Relaxed structures: Pm-3m HoMg(110) on R-3c Zr3O(10-11)

6 cells of HoMg(110) on 4 of Zr3O(10-11), with [1-10] along [10-1-2]; the film is strained by +2.0% and +0.0% in the plane and +0.0% along its normal. The learned potential PET-MAD placed the film on the substrate, for up to three pairs of terminations. DFT then relaxed up to 6 Å on each side of the interface, with the rest of the substrate held and the rest of the film rigid, and the same atoms of each slab alone.

The interface (30 Ho, 30 Mg, 20 O and 60 Zr atoms), relaxed in r2SCAN+rVV10:
140
Lattice="0 10.8607 0 -11.2873 0 0 0 0 38.4" pbc="T T F"
Zr -9.558 0.846 7.511
Zr -3.914 0.846 7.511
Zr -6.736 6.276 7.511
Zr -1.092 6.276 7.511
Zr -10.302 3.795 8.254
Zr -4.658 3.795 8.254
Zr -7.48 9.225 8.254
Zr -1.836 9.225 8.254
O -8.462 2.429 8.482
O -2.818 2.429 8.482
O -11.284 7.859 8.482
O -5.64 7.859 8.482
Zr -6.589 1.297 8.947
Zr -0.946 1.297 8.947
Zr -9.411 6.727 8.947
Zr -3.768 6.727 8.947
Zr -7.607 4.201 9.598
Zr -1.964 4.201 9.598
Zr -10.429 9.631 9.598
Zr -4.785 9.631 9.598
Zr -9.419 1.72 10.437
Zr -3.775 1.72 10.437
Zr -6.597 7.15 10.437
Zr -0.953 7.15 10.437
O -11.284 0.517 10.839
O -5.641 0.517 10.839
O -8.462 5.948 10.839
O -2.819 5.948 10.839
Zr -10.306 4.731 11.252
Zr -4.662 4.731 11.252
Zr -7.484 10.162 11.252
Zr -1.841 10.162 11.252
Zr -6.542 2.25 11.995
Zr -0.898 2.25 11.995
Zr -9.364 7.68 11.995
Zr -3.72 7.68 11.995
Zr -7.503 5.188 12.731
Zr -1.859 5.188 12.731
Zr -10.324 10.618 12.731
Zr -4.681 10.618 12.731
O -11.278 3.972 13.154
O -5.644 3.962 13.153
O -8.462 9.401 13.16
O -2.818 9.39 13.154
Zr -9.426 2.718 13.587
Zr -3.793 2.714 13.577
Zr -6.617 8.146 13.585
Zr -0.949 8.158 13.583
Zr -4.751 5.65 14.343
Zr -7.552 0.235 14.351
Zr -1.918 0.206 14.353
Zr -10.372 5.659 14.361
Zr -6.637 3.195 15.043
Zr -1 3.153 14.999
Zr -3.822 8.602 15.031
Zr -9.448 8.652 15.059
O -8.451 1.977 15.523
O -2.813 1.964 15.489
O -11.263 7.437 15.522
O -5.629 7.394 15.507
Zr -4.64 0.79 15.949
Zr -1.81 6.254 15.91
Zr -10.287 0.822 15.988
Zr -7.476 6.245 15.968
Zr -9.261 3.732 16.742
Zr -3.629 3.714 16.716
Zr -6.471 9.127 16.716
Zr -0.806 9.186 16.762
Zr -7.399 1.204 17.407
Zr -1.786 1.242 17.387
Zr -4.578 6.603 17.401
Zr -10.232 6.706 17.403
O -2.712 5.426 17.703
O -5.563 0.011 17.834
Zr -0.796 4.106 17.791
O -11.233 0.072 17.852
Zr -6.553 4.127 17.912
O -8.417 5.508 17.87
Zr -3.696 9.526 17.894
Zr -9.346 9.598 18.04
Ho -4.52 1.496 19.252
Ho -1.772 6.71 19.253
Ho -7.399 6.951 19.34
Ho -10.364 1.508 19.361
Mg -6.687 10.113 19.69
Mg -9.692 4.711 19.783
Mg -1.619 10.094 20.008
Mg -4.806 4.799 20.099
Mg -1.886 3.151 20.306
Mg -10.414 8.038 20.383
Ho -7.376 2.567 20.47
Ho -4.278 8.045 20.497
Ho -11.177 5.323 22.545
Ho -7.317 5.11 22.588
Mg -1.657 8.048 22.576
Ho -3.691 10.631 22.556
Mg -9.511 2.567 22.695
Mg -5.161 2.598 22.676
Ho -10.991 10.588 22.708
Ho -7.367 10.828 22.709
Ho -3.473 5.372 22.805
Mg -8.991 7.87 22.827
Mg -5.793 7.912 22.916
Mg -1.671 2.367 22.959
Ho -11.109 2.605 25.406
Ho -7.346 2.605 25.406
Ho -3.584 2.605 25.406
Mg -9.227 5.32 25.406
Mg -5.465 5.32 25.406
Mg -1.703 5.32 25.406
Ho -11.109 8.035 25.406
Ho -7.346 8.035 25.406
Ho -3.584 8.035 25.406
Mg -9.227 10.75 25.406
Mg -5.465 10.75 25.406
Mg -1.703 10.75 25.406
Mg -9.227 2.606 28.044
Mg -5.465 2.606 28.044
Mg -1.703 2.606 28.044
Mg -9.227 8.037 28.044
Mg -5.465 8.037 28.044
Mg -1.703 8.037 28.044
Ho -11.113 5.32 28.138
Ho -7.351 5.32 28.138
Ho -3.588 5.32 28.138
Ho -11.113 10.75 28.138
Ho -7.351 10.75 28.138
Ho -3.588 10.75 28.138
Ho -11.11 2.595 30.649
Ho -7.347 2.595 30.649
Ho -3.585 2.595 30.649
Ho -11.11 8.025 30.649
Ho -7.347 8.025 30.649
Ho -3.585 8.025 30.649
Mg -9.229 5.311 30.825
Mg -5.467 5.311 30.825
Mg -1.704 5.311 30.825
Mg -9.229 10.741 30.825
Mg -5.467 10.741 30.825
Mg -1.704 10.741 30.825

The strained slab of Pm-3m HoMg(110) alone (30 Ho and 30 Mg atoms), relaxed in r2SCAN+rVV10:
60
Lattice="0 10.8607 0 -11.2873 0 0 0 0 24" pbc="T T F"
Mg -9.229 5.268 6.549
Mg -9.229 10.698 6.549
Mg -5.473 5.268 6.554
Mg -1.71 5.268 6.555
Mg -5.473 10.698 6.554
Mg -1.71 10.698 6.555
Ho -11.111 2.553 6.902
Ho -7.353 2.552 6.914
Ho -3.589 2.552 6.907
Ho -11.111 7.984 6.901
Ho -7.353 7.982 6.914
Ho -3.589 7.982 6.907
Ho -11.115 5.269 9.232
Ho -7.352 5.268 9.239
Ho -3.595 5.268 9.236
Ho -11.115 10.699 9.232
Ho -7.352 10.698 9.239
Ho -3.595 10.698 9.236
Mg -9.237 2.553 9.444
Mg -5.471 2.552 9.444
Mg -1.707 2.553 9.44
Mg -9.237 7.983 9.444
Mg -5.471 7.983 9.444
Mg -1.707 7.983 9.44
Ho -11.115 2.555 12.003
Ho -7.352 2.555 12.003
Ho -3.59 2.555 12.003
Mg -9.234 5.27 12.003
Mg -5.471 5.27 12.003
Mg -1.709 5.27 12.003
Ho -11.115 7.986 12.003
Ho -7.352 7.986 12.003
Ho -3.59 7.986 12.003
Mg -9.234 10.701 12.003
Mg -5.471 10.701 12.003
Mg -1.709 10.701 12.003
Mg -9.234 2.557 14.64
Mg -5.471 2.557 14.64
Mg -1.709 2.557 14.64
Mg -9.234 7.987 14.64
Mg -5.471 7.987 14.64
Mg -1.709 7.987 14.64
Ho -11.12 5.27 14.734
Ho -7.357 5.27 14.734
Ho -3.595 5.27 14.734
Ho -11.12 10.701 14.734
Ho -7.357 10.701 14.734
Ho -3.595 10.701 14.734
Ho -11.116 2.545 17.245
Ho -7.353 2.545 17.245
Ho -3.591 2.545 17.245
Ho -11.116 7.976 17.245
Ho -7.353 7.976 17.245
Ho -3.591 7.976 17.245
Mg -9.235 5.262 17.422
Mg -5.473 5.262 17.422
Mg -1.711 5.262 17.422
Mg -9.235 10.692 17.422
Mg -5.473 10.692 17.422
Mg -1.711 10.692 17.422

The interface (30 Ho, 30 Mg, 20 O and 60 Zr atoms), relaxed in r2SCAN+rVV10:
140
Lattice="0 10.8607 0 -11.2873 0 0 0 0 38.4" pbc="T T F"
Zr -6.689 0.128 7.511
Zr -1.045 0.128 7.511
Zr -9.511 5.558 7.511
Zr -3.867 5.558 7.511
O -5.669 4.527 7.732
O -0.026 4.527 7.732
O -8.491 9.957 7.732
O -2.848 9.957 7.732
Zr -7.34 3.26 8.142
Zr -1.696 3.26 8.142
Zr -10.161 8.69 8.142
Zr -4.518 8.69 8.142
Zr -9.346 0.748 8.859
Zr -3.702 0.748 8.859
Zr -6.524 6.178 8.859
Zr -0.88 6.178 8.859
Zr -10.286 3.664 9.573
Zr -4.642 3.664 9.573
Zr -7.464 9.095 9.573
Zr -1.82 9.095 9.573
O -8.432 2.498 9.998
O -2.788 2.498 9.998
O -11.254 7.929 9.998
O -5.61 7.929 9.998
Zr -6.623 1.28 10.426
Zr -0.98 1.28 10.426
Zr -9.445 6.711 10.426
Zr -3.802 6.711 10.426
Zr -7.565 4.24 11.15
Zr -1.921 4.24 11.15
Zr -10.387 9.67 11.15
Zr -4.743 9.67 11.15
Zr -9.425 1.759 11.913
Zr -3.781 1.759 11.913
Zr -6.603 7.189 11.913
Zr -0.959 7.189 11.913
O -5.644 0.516 12.326
O 0 0.516 12.326
O -8.466 5.946 12.326
O -2.822 5.946 12.326
Zr -10.324 4.709 12.755
Zr -4.698 4.726 12.763
Zr -7.501 10.139 12.764
Zr -1.865 10.151 12.764
Zr -6.548 2.237 13.493
Zr -0.876 2.212 13.506
Zr -9.358 7.656 13.497
Zr -3.703 7.655 13.516
Zr -1.849 5.142 14.206
Zr -7.509 5.18 14.249
Zr -10.289 10.588 14.235
Zr -4.694 10.614 14.235
O -5.663 3.965 14.67
O -0.003 3.953 14.653
O -8.456 9.368 14.672
O -2.826 9.418 14.665
Zr -9.412 2.732 15.069
Zr -3.815 2.744 15.069
Zr -6.614 8.125 15.082
Zr -0.961 8.2 15.082
Zr -10.416 5.695 15.819
Zr -7.514 0.235 15.855
Zr -1.962 0.298 15.862
Zr -4.766 5.695 15.869
Zr -3.789 8.688 16.544
Zr -6.583 3.191 16.57
Zr -0.944 3.207 16.574
Zr -9.38 8.592 16.602
O -2.84 2.039 16.896
O -8.392 1.979 17.091
O -11.285 7.406 17.067
O -5.585 7.417 17.073
Zr -10.262 0.661 17.206
Zr -1.924 6.123 17.184
Zr -7.439 6.071 17.463
Zr -4.5 0.6 17.614
Zr -0.982 9.202 17.939
Zr -3.845 3.631 18.023
Zr -9.579 3.674 17.956
Zr -6.738 9.081 18
Ho -10.801 6.654 19.212
Ho -4.508 6.803 19.172
Ho -7.672 1.322 19.253
Ho -0.527 1.565 19.76
Mg -9.686 9.739 19.805
Mg -6.395 4.234 19.905
Mg -1.854 4.554 20.053
Mg -2.858 9.721 20.071
Ho -7.783 7.163 20.414
Ho -4.179 1.831 20.514
Mg -5.743 9.886 20.529
Mg -9.471 4.163 20.699
Mg -2.18 7.214 22.3
Ho -0.321 9.955 22.54
Mg -9.608 1.786 22.578
Ho -4.085 4.455 22.567
Mg -6.263 1.777 22.688
Mg -9.886 7.181 22.681
Mg -5.611 7.386 22.674
Mg -1.988 1.884 22.787
Ho -7.904 9.818 22.754
Ho -0.282 4.524 22.899
Ho -7.643 4.735 22.98
Ho -3.958 10.179 23.003
Ho -7.776 1.862 25.423
Ho -4.014 1.862 25.423
Ho -0.251 1.862 25.423
Mg -9.657 4.577 25.423
Mg -5.895 4.577 25.423
Mg -2.132 4.577 25.423
Ho -7.776 7.293 25.423
Ho -4.014 7.293 25.423
Ho -0.251 7.293 25.423
Mg -9.657 10.008 25.423
Mg -5.895 10.008 25.423
Mg -2.132 10.008 25.423
Mg -9.657 1.864 28.06
Mg -5.895 1.864 28.06
Mg -2.132 1.864 28.06
Mg -9.657 7.294 28.06
Mg -5.895 7.294 28.06
Mg -2.132 7.294 28.06
Ho -7.781 4.577 28.154
Ho -4.018 4.577 28.154
Ho -0.256 4.577 28.154
Ho -7.781 10.008 28.154
Ho -4.018 10.008 28.154
Ho -0.256 10.008 28.154
Ho -7.777 1.852 30.666
Ho -4.014 1.852 30.666
Ho -0.252 1.852 30.666
Ho -7.777 7.283 30.666
Ho -4.014 7.283 30.666
Ho -0.252 7.283 30.666
Mg -9.659 4.569 30.842
Mg -5.897 4.569 30.842
Mg -2.134 4.569 30.842
Mg -9.659 9.999 30.842
Mg -5.897 9.999 30.842
Mg -2.134 9.999 30.842

The interface (30 Ho, 30 Mg, 20 O and 60 Zr atoms), relaxed in r2SCAN+rVV10:
140
Lattice="0 10.8607 0 -11.2873 0 0 0 0 38.4" pbc="T T F"
Zr -7.364 3.15 7.412
Zr -1.72 3.15 7.412
Zr -10.186 8.581 7.412
Zr -4.542 8.581 7.412
Zr -9.573 0.771 8.105
Zr -3.929 0.771 8.105
Zr -6.751 6.202 8.105
Zr -1.107 6.202 8.105
Zr -10.371 3.757 8.761
Zr -4.728 3.757 8.761
Zr -7.549 9.188 8.761
Zr -1.906 9.188 8.761
O -8.431 2.468 9.164
O -2.788 2.468 9.164
O -11.253 7.898 9.164
O -5.609 7.898 9.164
Zr -6.619 1.215 9.645
Zr -0.975 1.215 9.645
Zr -9.44 6.646 9.645
Zr -3.797 6.646 9.645
Zr -7.568 4.205 10.35
Zr -1.924 4.205 10.35
Zr -10.39 9.635 10.35
Zr -4.746 9.635 10.35
Zr -9.434 1.746 11.064
Zr -3.79 1.746 11.064
Zr -6.612 7.176 11.064
Zr -0.968 7.176 11.064
O -5.647 0.515 11.541
O -0.003 0.515 11.541
O -8.469 5.946 11.541
O -2.825 5.946 11.541
Zr -10.323 4.713 11.959
Zr -4.68 4.713 11.959
Zr -7.501 10.144 11.959
Zr -1.858 10.144 11.959
Zr -6.54 2.24 12.685
Zr -0.896 2.24 12.685
Zr -9.361 7.67 12.685
Zr -3.718 7.67 12.685
Zr -7.495 5.198 13.438
Zr -1.849 5.171 13.414
Zr -4.678 10.615 13.418
Zr -10.321 10.613 13.455
O -2.822 9.38 13.848
O -11.28 3.939 13.851
O -5.632 3.969 13.852
O -8.452 9.383 13.868
Zr -9.423 2.689 14.278
Zr -3.8 2.707 14.314
Zr -6.601 8.134 14.307
Zr -0.969 8.129 14.274
Zr -7.502 0.231 15.032
Zr -1.912 0.255 14.991
Zr -10.374 5.66 14.996
Zr -4.685 5.682 15.022
Zr -0.956 3.178 15.763
Zr -6.582 3.257 15.754
Zr -9.402 8.614 15.774
Zr -3.763 8.682 15.763
O -8.429 2.002 16.177
O -2.861 1.955 16.204
O -5.602 7.424 16.237
O -0.011 7.385 16.169
Zr -1.827 6.081 16.684
Zr -4.646 0.646 16.754
Zr -10.181 0.695 16.776
Zr -7.409 6.184 16.754
Zr -9.355 3.735 17.241
Zr -6.564 9.136 17.336
Zr -0.998 9.05 17.254
Zr -3.788 3.626 17.378
Zr -1.781 1.182 17.974
Zr -7.35 1.361 17.967
Zr -10.292 6.628 17.976
Zr -4.474 6.652 17.976
O -0.172 10.776 18.242
O -8.59 5.481 18.396
O -2.835 5.296 18.582
O -5.818 10.817 18.741
Ho -0.871 4.152 19.179
Ho -3.895 9.681 19.473
Ho -7.136 4.365 19.616
Mg -5.037 1.787 19.947
Mg -1.648 7.267 19.874
Mg -9.506 2.064 20.036
Ho -11.001 9.989 20.152
Mg -5.912 7.329 20.391
Ho -7.326 10.239 20.41
Ho -3.794 4.731 20.521
Mg -8.966 7.382 20.506
Mg -2.098 1.703 20.744
Mg -9.333 4.756 22.518
Ho -7.401 1.978 22.644
Mg -1.615 4.664 22.738
Ho -3.641 7.355 22.747
Mg -1.951 10.195 22.71
Mg -5.87 4.876 22.835
Ho -11.255 7.484 22.804
Mg -5.32 10.178 22.765
Ho -11.159 1.966 22.884
Mg -9.374 10.183 22.92
Ho -3.884 2.244 23.067
Ho -7.443 7.659 23.083
Mg -9.361 2.084 25.515
Mg -5.598 2.084 25.515
Mg -1.836 2.084 25.515
Ho -11.242 4.799 25.515
Ho -7.48 4.799 25.515
Ho -3.717 4.799 25.515
Mg -9.361 7.514 25.515
Mg -5.598 7.514 25.515
Mg -1.836 7.514 25.515
Ho -11.242 10.23 25.515
Ho -7.48 10.23 25.515
Ho -3.717 10.23 25.515
Ho -11.247 2.084 28.247
Ho -7.484 2.084 28.247
Ho -3.722 2.084 28.247
Mg -9.361 4.801 28.152
Mg -5.598 4.801 28.152
Mg -1.836 4.801 28.152
Ho -11.247 7.514 28.247
Ho -7.484 7.514 28.247
Ho -3.722 7.514 28.247
Mg -9.361 10.232 28.152
Mg -5.598 10.232 28.152
Mg -1.836 10.232 28.152
Ho -11.243 4.79 30.758
Ho -7.481 4.79 30.758
Ho -3.718 4.79 30.758
Ho -11.243 10.22 30.758
Ho -7.481 10.22 30.758
Ho -3.718 10.22 30.758
Mg -9.363 2.075 30.934
Mg -5.6 2.075 30.934
Mg -1.838 2.075 30.934
Mg -9.363 7.506 30.934
Mg -5.6 7.506 30.934
Mg -1.838 7.506 30.934
